Computed properties of MoZn3Ga3 (R-3m)

MoZn3Ga3 was built from VZn3Ga3 (R-3m; itself a constructed crystal) by replacing V by Mo.

Structure relaxed by r2SCAN in a DFT program. Relaxed separately: PBEsol.

Computing times, on virtual CPUs of a shared AMD EPYC server
Method | k-points | One run
r2SCAN | 9×9×9 | 61 s on 1 CPU
PBEsol | 9×9×9 | 46 s on 1 CPU
r2SCAN+SOC | 9×9×9 | 67 s on 2 CPUs
HSE06 | 7×7×7 | 37 s on 6 CPUs
HSEsol | 7×7×7 | 38 s on 6 CPUs
PBEsol+DMFT (w2dynamics) | 8×8×8 | not given
One run is the wall time to compute the 7-atom cell from scratch, at fixed geometry with those k-points, plus any analysis of its bands, orbitals and charges, which differs between methods. DMFT's k-points and times are for primitive cells, which can have fewer atoms, and one run covers its bands and all the iterations of its loop.

The resistivity is only the part that phonons cause in a perfect, ordered crystal, by the Boltzmann equation with harmonic phonons and no thermal expansion. In tests, half of 74 compounds measured 1.1 to 2 times r2SCAN's value, or 1.2 to 2.1 times PBEsol's, in part from their defects. A quarter measured more, carbides often several times as much, and a few about a third less than was computed. With a mean free path under about 3 nm a real metal's resistivity begins to saturate. That is left out, and may be why PBEsol puts titanium's and vanadium's about 25% high. Vanadium's is 60% high in r2SCAN, which makes its coupling too strong. The mean over directions is the inverse of the mean conductivity, and is near a polycrystal's value. A review of the runs doubts the resistivity from phonons at 300 K (mean over directions) from r2SCAN, as the k-mesh, or the interpolation on it, may be too coarse.

The crystal is trigonal (R-3m). Its primitive cell in JSON:
{"lattice_angstrom": [[2.668, 1.5404, 4.5267], [-2.668, 1.5404, 4.5267], [0.0, -3.0808, 4.5267]], "species": ["Mo", "Zn", "Zn", "Zn", "Ga", "Ga", "Ga"], "fractional": [[0.0, 0.0, 0.0], [0.0, 0.0, 0.5], [0.5, 0.0, 0.0], [0.0, 0.5, 0.0], [0.5, 0.5, 0.0], [0.0, 0.5, 0.5], [0.5, 0.0, 0.5]]}

At 0 K, r2SCAN finds no imaginary vibration in a supercell of 56 atoms.

Method | Formation energy (eV/atom) | Volume per atom (Å³) | Resistivity from phonons at 300 K (mean over directions), in μΩ cm | Bulk modulus (GPa)
r2SCAN | −0.065 | 15.95 | 49.1 | n/a
PBEsol | −0.073 | 15.74 | 39.1 | 117

It has no band gap in r2SCAN. It has none in HSE06 or HSEsol either. Dynamical mean-field theory (PBEsol+DMFT in w2dynamics; U = 3.2 eV and J = 0.53 eV on Mo d) describes the paramagnet at 600 K. Such results depend on U and J. The paramagnet is a Fermi liquid. It has a mass enhancement of 1.1 and no large unscreened d moment.